Relaxed point defects in Bi12SnO20 (I23)

Each is one defect in a periodic cell, named by the atoms that it adds and removes. Nearby atoms may have rearranged, and its site needn't be the most stable one. Unless it was free, the lattice is the bulk crystal's, which may come from another functional.

Mn in place of one Sn atom (Bi24MnO40Sn, charge -2, atomic moments summing to 4.7 μB), loosely relaxed in r2SCAN:
66
Lattice="0 0 -10.2597 0 10.2597 0 10.2597 0 0" pbc="T T T"
Bi 1.775 3.203 -10.178
Bi 8.483 7.054 -10.171
O 6.494 2.592 -10.132
O 3.769 7.669 -10.125
O 9.085 1.205 -9.063
O 1.188 9.076 -9.059
O 2.514 5.013 -8.91
O 7.748 5.245 -8.911
Bi 3.201 0.086 -8.487
Bi 7.037 10.168 -8.476
Bi 5.254 3.3 -8.416
Bi 5.006 6.955 -8.411
O 1.929 1.93 -8.332
O 8.326 8.325 -8.324
O 5.009 1.349 -7.752
O 10.134 3.768 -7.674
O 0.131 6.494 -7.676
O 5.262 8.905 -7.745
Bi 0.078 1.774 -7.065
O 7.036 3.223 -7.035
Bi 8.415 5.005 -6.959
Bi 1.844 5.254 -6.96
O 3.229 7.036 -7.034
Bi 10.175 8.48 -7.048
O 7.667 0.132 -6.491
O 2.59 10.13 -6.496
O 3.993 3.992 -6.265
O 6.27 6.267 -6.267
Bi 6.957 1.849 -5.251
Bi 3.305 8.417 -5.253
O 1.347 2.512 -5.245
O 8.91 7.745 -5.242
Sn 5.13 5.131 -5.132
Bi 3.297 1.846 -5.009
O 8.907 2.517 -5.006
O 1.353 7.749 -5.012
Bi 6.96 8.413 -5.003
O 6.268 3.995 -3.994
O 3.996 6.27 -3.993
O 2.591 0.128 -3.767
O 7.671 10.127 -3.764
Bi 1.847 5.005 -3.309
Bi 8.413 5.259 -3.311
Bi 10.172 1.784 -3.22
O 3.226 3.226 -3.225
O 7.038 7.038 -3.222
Bi 0.091 8.482 -3.216
O 0.134 3.77 -2.59
O 10.128 6.495 -2.589
O 5.251 1.353 -2.515
O 5.01 8.903 -2.519
O 8.326 1.936 -1.935
O 1.939 8.323 -1.937
Bi 7.05 0.096 -1.776
Bi 5.007 3.304 -1.848
Bi 5.26 6.954 -1.85
Bi 3.223 10.165 -1.782
O 7.742 5.014 -1.36
O 2.516 5.256 -1.357
O 1.195 1.196 -1.185
O 9.081 9.077 -1.177
O 3.767 2.591 -0.131
Bi 8.481 3.221 -0.093
Bi 1.784 7.039 -0.096
O 6.494 7.671 -0.133
Mn 0.004 0.006 0.001

Mn in place of one Sn atom (Bi24MnO40Sn, atomic moments summing to 2.8 μB), loosely relaxed in r2SCAN:
66
Lattice="0 0 -10.2597 0 10.2597 0 10.2597 0 0" pbc="T T T"
O 3.759 7.691 -10.157
O 6.507 2.569 -10.143
Bi 1.791 3.266 -10.077
Bi 8.47 6.996 -10.09
O 0.988 9.157 -9.317
O 9.337 1.152 -9.236
O 2.536 5.048 -8.91
O 7.727 5.211 -8.914
Bi 3.277 0.2 -8.457
Bi 5.293 3.312 -8.422
Bi 4.968 6.957 -8.432
Bi 6.984 10.076 -8.448
O 2.035 2.037 -8.219
O 8.237 8.243 -8.241
O 5.03 1.342 -7.753
O 5.237 8.928 -7.766
O 10.164 3.78 -7.675
O 0.105 6.498 -7.681
O 7.076 3.177 -7.068
O 3.185 7.094 -7.082
Bi 0.175 1.811 -7.015
Bi 8.418 4.983 -6.959
Bi 1.843 5.288 -6.956
Bi 10.076 8.449 -6.974
O 7.681 0.117 -6.497
O 2.569 10.147 -6.511
O 3.998 3.99 -6.264
O 6.265 6.279 -6.27
Bi 6.95 1.846 -5.278
Bi 3.289 8.421 -5.285
O 1.334 2.519 -5.223
O 8.905 7.739 -5.242
Sn 5.133 5.135 -5.128
Bi 3.295 1.849 -4.979
O 8.911 2.519 -5.016
O 1.328 7.748 -5.042
Bi 6.943 8.412 -4.983
O 6.268 3.989 -3.99
O 3.995 6.277 -3.99
O 2.574 0.117 -3.756
O 7.68 10.141 -3.762
Bi 10.08 1.813 -3.281
Bi 1.843 4.975 -3.306
Bi 8.413 5.275 -3.316
O 3.187 3.17 -3.18
O 7.072 7.077 -3.198
Bi 0.167 8.445 -3.245
O 0.107 3.764 -2.581
O 10.16 6.476 -2.59
O 5.233 1.332 -2.496
O 5.035 8.916 -2.512
O 8.24 2.015 -2.021
O 2.029 8.226 -2.04
Bi 6.986 0.182 -1.81
Bi 4.967 3.302 -1.826
Bi 5.293 6.946 -1.841
Bi 3.284 10.061 -1.811
O 7.723 5.043 -1.359
O 2.534 5.218 -1.351
O 9.309 9.095 -1.015
O 0.998 1.119 -0.936
Bi 8.463 3.282 -0.178
Bi 1.798 6.988 -0.183
O 3.756 2.57 -0.102
O 6.507 7.691 -0.12
Mn 10.251 0.002 -0.004

Mn in place of one Sn atom (Bi24MnO40Sn, charge +2, atomic moments summing to 1 μB), relaxed in r2SCAN:
66
Lattice="0 0 -10.2597 0 10.2597 0 10.2597 0 0" pbc="T T T"
O 6.491 2.584 -10.185
O 3.768 7.68 -10.182
Bi 1.832 3.333 -10.016
Bi 8.426 6.925 -10.02
O 9.285 0.947 -9.319
O 0.967 9.316 -9.305
O 2.536 5.068 -8.914
O 7.726 5.189 -8.916
Bi 3.325 0.251 -8.421
Bi 5.313 3.323 -8.426
Bi 4.947 6.942 -8.426
Bi 6.936 10.013 -8.419
O 2.073 2.076 -8.187
O 8.19 8.188 -8.19
O 5.068 1.344 -7.732
O 10.182 3.767 -7.683
O 0.08 6.49 -7.68
O 5.19 8.921 -7.732
O 7.114 3.146 -7.116
O 3.146 7.117 -7.113
Bi 0.246 1.837 -6.936
Bi 8.428 4.946 -6.944
Bi 1.838 5.314 -6.941
Bi 10.018 8.42 -6.935
O 7.683 0.081 -6.491
O 2.576 10.183 -6.493
O 3.996 3.993 -6.266
O 6.271 6.279 -6.271
Bi 6.943 1.84 -5.314
Bi 3.319 8.428 -5.314
O 1.343 2.527 -5.195
O 8.918 7.733 -5.191
O 8.922 2.527 -5.07
Sn 5.136 5.136 -5.126
O 1.341 7.734 -5.072
Bi 6.938 8.423 -4.95
Bi 3.322 1.839 -4.949
O 6.278 3.99 -3.99
O 3.992 6.274 -3.984
O 2.581 0.079 -3.773
O 7.683 10.181 -3.772
Bi 10.018 1.838 -3.328
Bi 1.839 4.945 -3.316
Bi 8.422 5.313 -3.321
Bi 0.242 8.422 -3.328
O 7.111 7.114 -3.151
O 3.148 3.144 -3.146
O 0.082 3.768 -2.58
O 10.18 6.493 -2.581
O 5.19 1.342 -2.528
O 5.072 8.918 -2.53
O 8.191 2.072 -2.073
O 2.071 8.188 -2.073
Bi 6.935 0.246 -1.845
Bi 4.948 3.32 -1.829
Bi 5.313 6.938 -1.835
Bi 3.327 10.013 -1.845
O 7.724 5.071 -1.348
O 2.537 5.192 -1.343
O 0.976 0.94 -0.951
O 9.294 9.313 -0.952
Bi 8.427 3.334 -0.244
Bi 1.834 6.929 -0.243
O 3.767 2.58 -0.077
O 6.493 7.679 -0.078
Mn 0.001 0 -0.001

Mn in place of one Sn atom (Bi48MnO80Sn3, charge +3), relaxed in r2SCAN:
132
Lattice="-10.2597 -10.2597 0 -10.2597 0 -10.2597 0 -10.2597 -10.2597" pbc="T T T"
O -18.465 -18.465 -18.464
O -12.315 -12.315 -18.466
Bi -10.513 -12.121 -17.146
Bi -10.008 -8.401 -17.146
O -7.68 -10.33 -16.747
O -12.841 -10.191 -16.748
O -16.53 -16.53 -16.531
O -14.25 -14.251 -16.531
O -11.648 -12.826 -15.463
O -8.874 -7.695 -15.463
Sn -15.39 -15.391 -15.392
O -8.946 -12.772 -15.308
O -11.575 -7.749 -15.308
Bi -13.614 -12.102 -15.214
Bi -6.907 -8.42 -15.214
O -14.252 -16.53 -14.253
O -16.527 -14.251 -14.253
O -12.845 -10.378 -14.029
O -7.676 -10.144 -14.028
Bi -12.1 -15.216 -13.615
Bi -8.421 -5.306 -13.614
Bi -10.116 -12.065 -13.518
Bi -10.405 -8.456 -13.519
O -13.442 -13.444 -13.443
O -7.08 -7.079 -13.442
O -10.192 -16.748 -12.839
O -10.376 -14.029 -12.844
O -15.467 -11.65 -12.828
O -5.214 -11.575 -12.774
O -15.307 -8.948 -12.774
O -5.054 -8.873 -12.827
O -10.145 -6.493 -12.844
O -10.33 -3.773 -12.838
O -12.316 -18.465 -12.315
O -18.464 -12.317 -12.315
O -8.317 -12.205 -12.204
O -12.204 -8.317 -12.204
Bi -15.216 -13.616 -12.103
Bi -17.147 -10.515 -12.12
Bi -7.002 -10.407 -12.065
Bi -13.518 -10.116 -12.066
Bi -3.374 -10.007 -12.12
Bi -5.305 -6.907 -12.101
O -12.827 -15.465 -11.649
O -7.749 -15.307 -11.574
O -12.773 -5.214 -11.575
O -7.694 -5.055 -11.649
O -11.398 -11.398 -11.399
O -9.122 -9.123 -11.399
Bi -12.12 -17.147 -10.514
Bi -8.401 -3.374 -10.514
Bi -8.457 -13.519 -10.406
O -14.031 -12.845 -10.378
O -6.49 -7.675 -10.377
Bi -12.065 -7.002 -10.405
O -3.775 -12.843 -10.33
Sn -10.26 -10.26 -10.261
O -16.746 -7.678 -10.328
Mn -10.26 -0.001 -10.258
O -16.748 -12.839 -10.191
O -3.774 -7.681 -10.191
Bi -12.068 -13.519 -10.116
O -6.493 -12.846 -10.145
O -14.029 -7.675 -10.145
Bi -8.454 -7.002 -10.116
Bi -8.4 -17.146 -10.006
Bi -12.122 -3.375 -10.007
O -0.941 -9.324 -9.327
O -9.325 -0.932 -9.316
O -9.122 -11.397 -9.125
O -11.397 -9.124 -9.124
O -7.693 -15.466 -8.871
O -12.775 -15.307 -8.946
O -7.746 -5.214 -8.947
O -12.828 -5.056 -8.872
Bi -13.519 -10.404 -8.454
Bi -7.002 -10.116 -8.454
Bi -5.306 -13.615 -8.421
Bi -3.375 -10.514 -8.399
Bi -17.146 -10.007 -8.399
Bi -4.965 -6.974 -8.417
Bi -15.215 -6.905 -8.42
Bi -5.297 -3.286 -8.418
O -12.204 -12.204 -8.317
O -8.317 -8.317 -8.316
O -10.33 -16.748 -7.68
O -10.143 -14.03 -7.675
O -15.309 -11.574 -7.747
O -5.058 -11.649 -7.694
O -15.463 -8.872 -7.693
O -5.213 -8.946 -7.746
O -10.378 -6.492 -7.676
O -10.191 -3.774 -7.68
O -7.078 -13.442 -7.078
O -13.443 -7.079 -7.078
O -3.153 -7.108 -7.108
O -7.108 -3.152 -7.108
Bi -10.404 -12.066 -7.002
Bi -10.117 -8.455 -7.002
Bi -1.844 -5.297 -6.975
Bi -8.416 -4.964 -6.975
Bi -8.419 -15.215 -6.906
Bi -12.101 -5.306 -6.906
O -7.676 -10.377 -6.491
O -12.845 -10.143 -6.492
O -6.272 -6.273 -6.273
O -3.987 -3.988 -6.273
Bi -6.905 -12.1 -5.305
Bi -13.616 -8.421 -5.305
Bi -3.287 -8.417 -5.297
Bi -6.974 -1.844 -5.296
O -11.572 -12.773 -5.213
O -8.949 -7.748 -5.212
O -8.872 -12.825 -5.055
O -11.649 -7.696 -5.055
Sn -5.13 -5.13 -5.131
Bi -6.976 -8.417 -4.963
Bi -3.285 -1.845 -4.964
O -3.987 -6.272 -3.99
O -6.272 -3.989 -3.99
O -12.838 -10.331 -3.772
O -7.682 -10.191 -3.772
Bi -10.007 -12.12 -3.372
Bi -10.514 -8.401 -3.373
Bi -8.419 -5.298 -3.285
Bi -1.843 -4.965 -3.286
O -7.109 -7.109 -3.152
O -3.154 -3.155 -3.154
Bi -5.296 -6.975 -1.844
Bi -4.966 -3.287 -1.845
O -9.323 -9.325 -0.934
O -0.932 -0.942 -0.935

Mn in place of one Sn atom (Bi48MnO80Sn3, charge +1, atomic moments summing to 1.9 μB), relaxed in r2SCAN:
132
Lattice="-10.2597 -10.2597 0 -10.2597 0 -10.2597 0 -10.2597 -10.2597" pbc="T T T"
O -18.484 -18.484 -18.483
O -12.298 -12.299 -18.481
Bi -10.473 -12.086 -17.211
Bi -10.047 -8.438 -17.213
O -7.686 -10.358 -16.757
O -12.834 -10.163 -16.757
O -16.528 -16.529 -16.529
O -14.251 -14.251 -16.529
O -11.625 -12.8 -15.486
O -8.896 -7.723 -15.488
Sn -15.39 -15.391 -15.391
O -8.921 -12.78 -15.296
O -11.601 -7.74 -15.296
Bi -13.59 -12.104 -15.236
Bi -6.931 -8.418 -15.237
O -14.251 -16.528 -14.253
O -16.527 -14.253 -14.253
O -12.853 -10.377 -14.027
O -7.666 -10.146 -14.028
Bi -12.102 -15.238 -13.59
Bi -8.418 -5.282 -13.589
O -13.453 -13.454 -13.452
Bi -10.11 -12.068 -13.538
Bi -10.411 -8.453 -13.539
O -7.068 -7.068 -13.453
O -10.374 -14.028 -12.852
O -10.146 -6.492 -12.853
O -10.163 -16.758 -12.833
O -15.489 -11.627 -12.799
O -5.225 -11.6 -12.781
O -15.295 -8.922 -12.781
O -5.03 -8.895 -12.799
O -10.356 -3.763 -12.832
O -12.299 -18.482 -12.299
O -18.481 -12.3 -12.298
O -8.316 -12.205 -12.204
O -12.204 -8.316 -12.204
Bi -15.239 -13.591 -12.104
Bi -17.213 -10.475 -12.084
Bi -6.981 -10.412 -12.068
Bi -13.538 -10.109 -12.068
Bi -3.306 -10.046 -12.084
Bi -5.282 -6.93 -12.103
O -12.799 -15.49 -11.626
O -7.739 -15.295 -11.6
O -12.782 -5.226 -11.6
O -7.721 -5.031 -11.626
O -11.398 -11.399 -11.399
O -9.121 -9.122 -11.399
Bi -12.085 -17.213 -10.474
Bi -8.436 -3.307 -10.474
Bi -8.452 -13.54 -10.411
O -14.031 -12.855 -10.375
O -3.764 -12.835 -10.356
O -16.756 -7.687 -10.357
O -6.49 -7.666 -10.375
Bi -12.069 -6.981 -10.41
Sn -10.26 -10.26 -10.26
Mn -10.258 -0.003 -10.26
O -16.758 -12.835 -10.163
O -3.764 -7.686 -10.164
Bi -12.07 -13.539 -10.109
O -6.492 -12.855 -10.145
O -14.029 -7.666 -10.146
Bi -8.451 -6.982 -10.109
Bi -8.435 -17.215 -10.046
Bi -12.085 -3.308 -10.045
O -0.983 -9.284 -9.279
O -9.273 -0.981 -9.277
O -9.121 -11.398 -9.123
O -11.398 -9.123 -9.123
O -7.72 -15.491 -8.893
O -12.781 -15.297 -8.92
O -7.739 -5.226 -8.92
O -12.801 -5.034 -8.893
Bi -6.981 -10.111 -8.45
Bi -5.283 -13.592 -8.417
Bi -3.308 -10.476 -8.434
Bi -13.54 -10.411 -8.45
Bi -17.213 -10.047 -8.435
Bi -4.968 -6.957 -8.419
Bi -15.238 -6.93 -8.417
Bi -5.293 -3.305 -8.419
O -12.205 -12.205 -8.315
O -8.316 -8.317 -8.316
O -10.358 -16.76 -7.687
O -10.144 -14.031 -7.666
O -15.296 -11.601 -7.737
O -5.034 -11.628 -7.719
O -15.487 -8.894 -7.719
O -5.224 -8.92 -7.737
O -10.376 -6.493 -7.667
O -10.163 -3.764 -7.685
O -7.067 -13.454 -7.067
O -13.454 -7.069 -7.067
O -3.172 -7.09 -7.089
O -7.089 -3.173 -7.088
Bi -10.41 -12.071 -6.979
Bi -10.111 -8.453 -6.981
Bi -1.842 -5.295 -6.957
Bi -8.418 -4.968 -6.957
Bi -8.416 -15.239 -6.929
Bi -12.104 -5.285 -6.929
O -7.667 -10.376 -6.491
O -12.854 -10.145 -6.491
O -6.271 -6.271 -6.272
O -3.988 -3.99 -6.271
Bi -6.929 -12.104 -5.282
Bi -13.591 -8.417 -5.282
Bi -3.305 -8.419 -5.293
Bi -6.957 -1.842 -5.293
O -11.598 -12.782 -5.223
O -8.922 -7.74 -5.225
Sn -5.13 -5.13 -5.131
O -8.894 -12.799 -5.031
Bi -6.959 -8.419 -4.968
O -11.627 -7.721 -5.032
Bi -3.302 -1.843 -4.967
O -3.989 -6.271 -3.991
O -6.27 -3.99 -3.991
O -12.832 -10.359 -3.762
O -7.687 -10.163 -3.762
Bi -10.046 -12.084 -3.304
Bi -10.474 -8.437 -3.307
Bi -8.419 -5.293 -3.303
Bi -1.841 -4.968 -3.303
O -7.088 -7.088 -3.172
O -3.172 -3.173 -3.172
Bi -5.292 -6.958 -1.842
Bi -4.968 -3.304 -1.842
O -9.279 -9.278 -0.983
O -0.977 -0.99 -0.982

Hg in place of one Bi atom (Bi23HgO40Sn2, charge -1), relaxed in r2SCAN:
66
Lattice="0 0 -10.2597 0 10.2597 0 10.2597 0 0" pbc="T T T"
Sn 0.042 0.016 -10.177
O 6.468 2.639 -10.169
Bi 1.78 3.197 -10.059
Bi 8.494 7.046 -10.089
O 3.819 7.618 -10.144
O 1.194 9.098 -9.098
O 9.188 1.085 -8.928
O 2.568 4.998 -8.916
O 7.675 5.318 -8.913
Bi 3.289 0.116 -8.472
O 2.047 1.889 -8.361
Bi 5.225 3.301 -8.434
Bi 5.026 6.909 -8.354
Bi 6.999 10.116 -8.421
O 8.377 8.358 -8.299
O 10.181 3.96 -7.899
O 5.042 1.337 -7.737
O 5.327 8.862 -7.673
O 0.153 6.594 -7.647
O 7.063 3.207 -7.112
Hg 10.249 1.825 -7.044
Bi 8.474 4.957 -7.006
Bi 1.748 5.21 -7.002
O 3.228 7.005 -7.041
Bi 10.166 8.538 -6.934
O 7.682 0.14 -6.463
O 2.644 10.066 -6.505
O 3.993 3.937 -6.275
O 6.232 6.301 -6.241
Bi 6.876 1.887 -5.312
Bi 3.36 8.347 -5.279
O 1.199 2.36 -5.238
Sn 5.1 5.113 -5.151
O 8.933 7.789 -5.215
Bi 3.19 1.766 -5.067
O 8.797 2.608 -4.969
O 1.371 7.733 -5.004
Bi 6.967 8.452 -4.952
O 6.267 4.011 -4.006
O 3.974 6.227 -3.974
O 2.581 0.053 -3.771
O 7.656 10.204 -3.75
Bi 10.041 1.822 -3.361
Bi 1.839 4.976 -3.331
Bi 8.426 5.306 -3.349
Bi 0.196 8.464 -3.269
O 3.133 3.156 -3.246
O 7.116 7.121 -3.16
O 0.068 3.78 -2.643
O 10.159 6.504 -2.589
O 5.213 1.36 -2.543
O 5.024 8.886 -2.535
O 8.289 1.972 -1.904
Bi 4.903 3.328 -1.889
O 1.972 8.293 -1.93
Bi 6.969 0.202 -1.791
Bi 5.333 6.948 -1.808
Bi 3.303 10.102 -1.822
O 7.73 5.05 -1.384
O 2.567 5.231 -1.394
O 1.15 1.137 -1.089
O 9.119 9.181 -1.051
O 3.767 2.585 -0.151
Bi 8.41 3.364 -0.165
Bi 1.865 6.921 -0.147
O 6.534 7.721 -0.108

Hg in place of one Bi atom (Bi23HgO40Sn2, charge +1), loosely relaxed in r2SCAN:
66
Lattice="0 0 -10.2597 0 10.2597 0 10.2597 0 0" pbc="T T T"
Sn 0.17 0.159 -10.164
O 3.947 7.595 -10.209
Bi 8.35 3.49 -10.145
O 6.414 2.746 -10.017
Bi 8.624 7.171 -9.986
O 1.213 8.936 -9.293
O 8.979 1.038 -9.094
O 1.541 1.391 -9.142
O 2.494 4.698 -8.912
O 7.706 5.383 -8.796
Bi 3.301 0.056 -8.611
Bi 5.018 3.431 -8.371
Bi 5.138 6.991 -8.425
Bi 7.066 10.185 -8.394
O 8.321 8.42 -8.17
O 0.086 6.548 -7.674
O 4.638 1.521 -7.617
O 10.061 3.823 -7.573
O 5.231 8.928 -7.647
O 3.164 7 -7.275
Bi 1.801 5.241 -7.023
Hg 9.671 1.805 -6.896
Bi 8.471 5.133 -6.863
Bi 0.051 8.534 -6.943
O 6.755 3.506 -6.825
O 2.542 10.017 -6.665
O 7.766 0.491 -6.482
O 3.935 4.144 -6.287
O 6.277 6.572 -6.042
Bi 3.487 8.327 -5.5
Bi 2.723 1.67 -5.2
Bi 6.632 2.054 -5.202
Sn 5.173 5.172 -5.165
O 9.064 7.818 -5.221
O 1.469 7.766 -5.113
O 0.63 1.19 -4.851
Bi 7.111 8.441 -4.858
O 8.572 2.745 -4.731
O 6.211 4.017 -3.959
O 4.001 6.246 -3.973
O 3.162 10.245 -4.027
O 8.158 0.075 -3.512
Bi 2.034 4.961 -3.409
O 3.158 3.017 -3.326
Bi 0.348 8.443 -3.323
Bi 9.702 1.785 -3.201
Bi 8.597 5.284 -3.231
O 7.29 7.188 -3.11
O 0.144 3.706 -2.761
O 0.101 6.464 -2.605
O 5.389 1.321 -2.463
O 5.266 8.913 -2.469
O 2.199 8.268 -2.064
Bi 3.563 10.144 -1.983
Bi 4.941 3.289 -1.884
Bi 5.489 6.935 -1.769
O 0.784 0.967 -1.708
O 8.243 2.074 -1.704
Bi 7.149 0.124 -1.62
O 2.697 5.123 -1.441
O 7.848 5.129 -1.276
O 9.162 9.184 -0.9
Bi 1.95 7.027 -0.287
O 3.701 2.51 -0.222
Bi 1.756 3.277 -0.102
O 6.615 7.748 -0.052

Hg in place of one Bi atom (Bi23HgO40Sn2, charge +3), loosely relaxed in r2SCAN:
66
Lattice="0 0 -10.2597 0 10.2597 0 10.2597 0 0" pbc="T T T"
Bi 8.338 3.548 -10.183
Sn 0.119 0.196 -10.034
O 6.49 2.631 -9.966
Bi 8.584 7.242 -10.017
O 1.106 8.875 -9.298
O 1.565 1.404 -9.19
O 2.359 4.625 -9.048
O 7.734 5.356 -8.794
O 9.093 1.085 -8.69
Bi 4.915 3.306 -8.627
Bi 5.144 6.958 -8.596
Bi 3.298 10.232 -8.643
Bi 7.109 10.072 -8.307
O 8.337 8.257 -8.08
O 4.597 1.479 -7.694
O 5.17 8.856 -7.728
O 0.177 6.319 -7.522
O 3.107 6.935 -7.273
Bi 1.944 5.191 -7.14
Bi 0.161 8.405 -6.968
Hg 9.778 1.838 -6.791
Bi 8.188 5.235 -6.762
O 6.461 3.708 -6.661
O 2.483 9.967 -6.719
O 3.715 4.237 -6.375
O 7.576 0.285 -6.328
O 0.958 3.668 -6.162
O 6.501 6.454 -6.098
Bi 3.543 8.336 -5.482
Bi 2.64 1.693 -5.312
Sn 5.202 5.094 -5.342
Bi 6.558 2.018 -5.154
O 9.122 7.826 -5.17
O 1.527 7.714 -5.1
O 8.557 2.66 -4.853
O 0.59 1.087 -4.799
Bi 7.221 8.6 -4.769
O 4.096 6.264 -4.17
O 3.093 10.201 -4.103
O 6.121 3.998 -3.968
Bi 1.964 4.952 -3.523
O 8.112 0.077 -3.446
O 3.096 3.022 -3.39
Bi 0.411 8.456 -3.402
Bi 9.66 1.806 -3.208
Bi 8.601 5.378 -3.207
O 7.391 7.265 -2.985
O 0.144 3.718 -2.791
O 5.367 1.398 -2.671
O 0.121 6.493 -2.592
O 5.278 8.959 -2.521
Bi 4.874 3.366 -2.085
O 2.262 8.247 -2.137
Bi 3.539 10.151 -2.075
Bi 5.478 6.958 -1.884
O 8.188 2.161 -1.745
Bi 7.022 0.264 -1.581
O 0.659 0.993 -1.629
O 2.692 5.114 -1.554
O 7.821 5.136 -1.263
O 8.862 9.403 -0.562
Bi 1.923 6.95 -0.422
O 3.756 2.477 -0.276
Bi 1.77 3.152 -0.325
O 3.914 7.536 -0.018
O 6.536 7.692 -0.031

Hg in place of one Bi atom (Bi23HgO40Sn2, atomic moments summing to 0.9 μB), loosely relaxed in r2SCAN:
66
Lattice="0 0 -10.2597 0 10.2597 0 10.2597 0 0" pbc="T T T"
Bi 8.387 3.458 -10.237
O 3.89 7.582 -10.17
Sn 0.203 0.156 -10.116
O 6.469 2.685 -9.996
Bi 8.578 7.155 -10.015
O 1.2 8.935 -9.219
O 9.06 1.07 -9.001
O 1.572 1.413 -8.955
O 2.488 4.775 -8.911
O 7.682 5.392 -8.845
Bi 3.313 10.238 -8.544
Bi 5.029 3.376 -8.436
Bi 5.121 6.956 -8.367
Bi 7.061 10.203 -8.396
O 8.331 8.424 -8.212
O 10.008 3.886 -7.782
O 4.747 1.451 -7.699
O 0.08 6.574 -7.676
O 5.276 8.914 -7.659
O 3.189 6.959 -7.166
Hg 10.091 1.755 -7.058
Bi 1.733 5.199 -7.014
Bi 8.423 5.076 -6.906
Bi 10.241 8.529 -6.933
O 6.681 3.538 -6.773
O 2.605 10.008 -6.583
O 7.792 0.424 -6.494
O 3.824 3.989 -6.282
O 6.208 6.431 -6.167
Bi 3.428 8.252 -5.368
Sn 5.159 5.028 -5.253
Bi 6.805 1.96 -5.177
O 1.057 2.061 -5.218
O 9.008 7.852 -5.198
Bi 3.133 1.665 -5.145
O 1.413 7.71 -5.052
O 8.693 2.765 -4.813
Bi 7.042 8.48 -4.847
O 3.998 6.158 -4.063
O 6.181 3.976 -3.931
O 2.739 10.2 -3.852
O 7.825 10.236 -3.653
Bi 1.978 4.972 -3.404
Bi 9.96 1.863 -3.264
O 3.148 3.074 -3.276
Bi 8.548 5.298 -3.253
Bi 0.3 8.469 -3.284
O 7.233 7.173 -3.119
O 0.136 3.803 -2.619
O 0.003 6.513 -2.585
O 5.289 1.318 -2.493
O 5.142 8.869 -2.539
O 2.107 8.229 -1.994
Bi 4.913 3.305 -1.929
Bi 3.445 10.078 -1.895
O 8.307 2.026 -1.793
Bi 5.446 6.929 -1.786
Bi 7.107 0.176 -1.689
O 1.044 1.112 -1.432
O 2.662 5.15 -1.436
O 7.795 5.118 -1.304
O 9.206 9.265 -0.954
O 3.723 2.544 -0.161
Bi 1.916 6.951 -0.218
Bi 1.751 3.228 -0.055
O 6.589 7.757 -0.095

Hg in place of one Bi atom (Bi23HgO40Sn2, charge +2, atomic moments summing to 0.9 μB), loosely relaxed in r2SCAN:
66
Lattice="0 0 -10.2597 0 10.2597 0 10.2597 0 0" pbc="T T T"
Sn 0.077 0.038 -10.096
O 6.511 2.546 -10.131
Bi 8.434 7.047 -10.061
O 3.712 7.818 -10.085
O 1.179 9.018 -9.085
O 2.708 5.198 -9.047
O 7.692 5.222 -8.907
O 9.244 0.953 -8.672
Bi 4.962 6.892 -8.576
Bi 5.195 3.242 -8.549
Bi 3.485 10.138 -8.447
Bi 7.107 10.111 -8.388
O 1.804 2.476 -8.344
O 8.281 8.237 -8.197
O 0.811 3.372 -7.973
O 5.008 1.31 -7.775
O 5.166 8.881 -7.814
O 0.147 6.436 -7.706
Bi 1.971 5.292 -7.078
O 6.942 3.197 -7.026
O 3.319 6.999 -6.958
Bi 8.157 4.99 -6.886
Bi 10.169 8.361 -6.937
Hg 10.024 1.473 -6.717
O 2.654 10.078 -6.525
O 7.676 0.1 -6.395
O 3.843 4.027 -6.331
O 6.383 6.113 -6.322
Bi 6.793 1.883 -5.214
O 1.098 2.255 -5.205
Sn 5.058 5.104 -5.224
O 8.932 7.694 -5.171
Bi 3.359 8.401 -5.183
Bi 3.128 1.747 -5.091
O 1.382 7.724 -4.958
O 8.732 2.569 -4.882
Bi 7.007 8.489 -4.903
O 6.177 3.942 -4.092
O 4.06 6.284 -4.014
O 2.576 0.077 -3.781
O 7.7 10.145 -3.69
Bi 1.84 5.015 -3.42
Bi 10.016 1.82 -3.272
O 3.118 3.185 -3.253
Bi 8.489 5.325 -3.302
Bi 0.171 8.478 -3.282
O 7.105 7.107 -3.12
O 5.237 1.355 -2.623
O 0.108 3.815 -2.633
O 10.175 6.518 -2.562
O 4.993 8.908 -2.567
Bi 4.966 3.333 -2.012
O 8.236 2.001 -1.892
Bi 5.298 6.951 -1.901
O 1.941 8.399 -1.925
Bi 3.332 10.158 -1.831
Bi 6.965 0.199 -1.744
O 2.6 5.337 -1.496
O 7.733 5.022 -1.359
O 1.104 1.287 -0.942
O 9.051 9.255 -0.907
O 3.784 2.636 -0.214
Bi 8.407 3.373 -0.162
Bi 1.878 3.494 -0.176
Bi 1.774 7.043 -0.176
O 6.449 7.673 -0.07
